Relaxed structures: Fm-3m Pb(100) on Fm-3m RbCl(100)

9 cells of Pb(100) on 5 of RbCl(100), with [01-1] along [01-3]; the film is strained by −1.6% and −1.6% in the plane and +3.0% along its normal. The learned potential PET-MAD placed the film on the substrate, for up to three pairs of terminations. DFT then relaxed up to 6 Å on each side of the interface, with the rest of the substrate held and the rest of the film rigid, and the same atoms of each slab alone.

The interface (Cl30Pb45Rb30), relaxed in r2SCAN+rVV10:
105
Lattice="4.634 9.268 0 -9.268 4.634 0 0 0 43.2" pbc="T T F"
Cl -0.005 0.005 6.596
Rb -2.32 2.321 6.599
Cl -4.639 4.639 6.596
Cl -0.005 4.639 6.596
Rb -6.954 6.955 6.599
Rb -2.32 6.955 6.599
Rb 2.314 6.955 6.599
Cl -4.639 9.273 6.596
Cl -0.005 9.273 6.596
Rb -2.32 11.589 6.599
Cl -2.314 2.325 9.846
Cl -6.948 6.958 9.846
Cl -2.314 6.959 9.846
Cl 2.32 6.959 9.846
Cl -2.314 11.592 9.846
Rb -9.26 4.642 9.856
Rb -4.626 4.642 9.856
Rb 0.008 4.642 9.856
Rb -4.626 9.276 9.856
Rb 0.008 9.276 9.856
Cl 0 0 13.141
Rb -2.317 2.317 13.141
Cl -4.634 4.634 13.141
Cl 0 4.634 13.141
Rb -6.951 6.951 13.141
Rb -2.317 6.951 13.141
Rb 2.317 6.951 13.141
Cl -4.634 9.268 13.141
Cl 0 9.268 13.141
Rb -2.317 11.585 13.141
Rb 0 0 16.418
Cl -2.317 2.317 16.418
Rb -4.634 4.634 16.418
Rb 0 4.634 16.418
Cl -6.951 6.951 16.418
Cl -2.317 6.951 16.418
Cl 2.317 6.951 16.418
Rb -4.634 9.268 16.418
Rb 0 9.268 16.418
Cl -2.317 11.585 16.418
Rb -2.324 2.311 19.696
Cl -4.646 4.624 19.674
Cl -0.012 4.626 19.705
Rb -6.962 6.948 19.698
Rb -2.325 6.944 19.695
Rb 2.308 6.941 19.693
Cl -4.642 9.259 19.704
Cl -0.009 9.265 19.689
Cl 4.626 9.261 19.693
Rb -2.33 11.574 19.695
Rb -4.636 4.64 22.893
Rb -0.023 9.244 22.929
Rb 4.611 9.268 22.936
Cl -2.333 2.32 22.978
Rb 0.007 4.626 22.967
Cl -6.965 6.941 22.968
Cl -2.335 6.949 22.965
Cl 2.305 6.952 22.952
Rb -4.656 9.281 22.962
Cl -2.322 11.582 22.98
Pb -1.977 3.15 26.448
Pb -1.991 10.896 26.436
Pb -8.149 6.279 26.49
Pb -0.443 6.266 26.534
Pb -3.5 7.793 26.504
Pb -6.623 9.343 26.52
Pb -5.063 12.408 26.542
Pb -5.076 4.701 26.617
Pb 1.132 9.354 26.579
Pb -1.185 0.859 28.873
Pb -4.292 2.386 28.884
Pb -7.4 3.927 28.876
Pb 0.327 3.938 28.873
Pb -2.738 5.478 28.875
Pb -5.846 7.043 28.867
Pb 1.886 7.016 28.862
Pb -1.21 8.585 28.876
Pb -4.285 10.101 28.874
Pb -1.976 3.165 31.555
Pb -5.065 4.71 31.555
Pb -8.155 6.255 31.555
Pb -0.431 6.255 31.555
Pb -3.521 7.799 31.555
Pb -6.61 9.344 31.555
Pb 1.113 9.344 31.555
Pb -1.976 10.889 31.555
Pb -5.065 12.433 31.555
Pb -1.208 0.847 34.192
Pb -4.297 2.392 34.192
Pb -7.386 3.937 34.192
Pb 0.337 3.936 34.192
Pb -2.752 5.481 34.192
Pb -5.842 7.026 34.192
Pb 1.882 7.026 34.192
Pb -1.208 8.57 34.192
Pb -4.297 10.115 34.192
Pb -1.977 3.162 36.632
Pb -5.067 4.706 36.632
Pb -8.156 6.251 36.632
Pb -0.433 6.251 36.632
Pb -3.522 7.796 36.632
Pb -6.611 9.34 36.632
Pb 1.112 9.34 36.632
Pb -1.977 10.885 36.632
Pb -5.067 12.43 36.632

The strained slab of Fm-3m Pb(100) alone (Pb45), relaxed in r2SCAN+rVV10:
45
Lattice="4.634 9.268 0 -9.268 4.634 0 0 0 24" pbc="T T F"
Pb -1.968 3.158 6.965
Pb -5.058 4.702 6.965
Pb -8.147 6.247 6.965
Pb -0.424 6.247 6.965
Pb -3.513 7.792 6.965
Pb -6.603 9.336 6.965
Pb 1.121 9.336 6.965
Pb -1.969 10.881 6.965
Pb -5.058 12.426 6.965
Pb -1.197 0.841 9.311
Pb -4.286 2.386 9.311
Pb -7.375 3.93 9.311
Pb 0.348 3.93 9.311
Pb -2.741 5.475 9.311
Pb -5.831 7.02 9.311
Pb 1.893 7.02 9.311
Pb -1.197 8.564 9.311
Pb -4.286 10.109 9.311
Pb -1.967 3.158 11.993
Pb -5.057 4.703 11.993
Pb -8.146 6.248 11.993
Pb -0.423 6.248 11.993
Pb -3.512 7.792 11.993
Pb -6.601 9.337 11.993
Pb 1.122 9.337 11.993
Pb -1.967 10.882 11.993
Pb -5.057 12.426 11.993
Pb -1.199 0.84 14.63
Pb -4.288 2.385 14.63
Pb -7.378 3.929 14.63
Pb 0.346 3.929 14.63
Pb -2.744 5.474 14.63
Pb -5.833 7.019 14.63
Pb 1.89 7.019 14.63
Pb -1.199 8.563 14.63
Pb -4.288 10.108 14.63
Pb -1.969 3.154 17.07
Pb -5.058 4.699 17.07
Pb -8.147 6.244 17.07
Pb -0.424 6.244 17.07
Pb -3.513 7.788 17.07
Pb -6.603 9.333 17.07
Pb 1.121 9.333 17.07
Pb -1.969 10.878 17.07
Pb -5.058 12.422 17.07
